Relaxed crystal structures

TiCr2Al (Fm-3m), relaxed in r2SCAN:
{"group": "Fm-3m", "cell": {"a": 6.171}, "sites": [["Al", "4a", 0, 0, 0], ["Ti", "4b", 0.5, 0.5, 0.5], ["Cr", "8c", 0.25, 0.25, 0.25]]}

Ti2Mn3Al (Cmcm), relaxed in r2SCAN:
{"group": "Cmcm", "cell": {"a": 5.125, "b": 8.802, "c": 7.87}, "sites": [["Ti", "8f", 0, 0.3338, 0.067], ["Mn", "4a", 0, 0, 0], ["Mn", "8g", 0.2542, 0.0744, 0.25], ["Al", "4c", 0, 0.8175, 0.25]]}

Ti3Mn5Al (C2/m), relaxed in r2SCAN:
{"group": "C2/m", "cell": {"a": 8.258, "b": 5.076, "c": 12.709, "beta": 103.62}, "sites": [["Ti", "4i", 0.2443, 0, 0.2103], ["Ti", "4i", 0.3218, 0, 0.4588], ["Ti", "4i", 0.4583, 0, 0.876], ["Mn", "2a", 0, 0, 0], ["Mn", "2c", 0, 0, 0.5], ["Mn", "4e", 0.25, 0.25, 0], ["Mn", "4i", 0.2142, 0, 0.6622], ["Mn", "8j", 0.0445, 0.2542, 0.336], ["Al", "4i", 0.1074, 0, 0.8311]]}

Ti2Fe3Al (Cmcm), relaxed in r2SCAN:
{"group": "Cmcm", "cell": {"a": 4.853, "b": 8.561, "c": 7.906}, "sites": [["Ti", "8f", 0, 0.3353, 0.0599], ["Fe", "4a", 0, 0, 0], ["Fe", "8g", 0.2495, 0.0821, 0.25], ["Al", "4c", 0, 0.8279, 0.25]]}

TiFeAl (Cmcm), relaxed in r2SCAN:
{"group": "Cmcm", "cell": {"a": 4.934, "b": 8.561, "c": 8.153}, "sites": [["Ti", "8f", 0, 0.337, 0.0668], ["Al", "4a", 0, 0, 0], ["Fe", "8g", 0.2563, 0.0769, 0.25], ["Al", "4c", 0, 0.8202, 0.25]]}

Ti8Mn13Al3 (C2/m), relaxed in r2SCAN:
{"group": "C2/m", "cell": {"a": 8.29, "b": 5.091, "c": 16.339, "beta": 91.08}, "sites": [["Ti", "4i", 0.3327, 0, 0.284], ["Ti", "4i", 0.3348, 0, 0.4689], ["Ti", "4i", 0.3356, 0, 0.9692], ["Ti", "4i", 0.3426, 0, 0.7844], ["Mn", "2a", 0, 0, 0], ["Mn", "4i", 0.1625, 0, 0.124], ["Mn", "4i", 0.1768, 0, 0.6278], ["Mn", "8j", 0.0847, 0.256, 0.3747], ["Mn", "8j", 0.0977, 0.2545, 0.8762], ["Al", "2c", 0, 0, 0.5], ["Al", "4i", 0.0042, 0, 0.7504]]}

Ti3Mn3N (Fd-3m), relaxed in PBEsol:
{"group": "Fd-3m", "origin": 2, "cell": {"a": 10.965}, "sites": [["Ti", "48f", 0.3159, 0.125, 0.125], ["Mn", "32e", 0.2971, 0.2971, 0.2971], ["Mn", "16d", 0.5, 0.5, 0.5], ["N", "16c", 0, 0, 0]]}
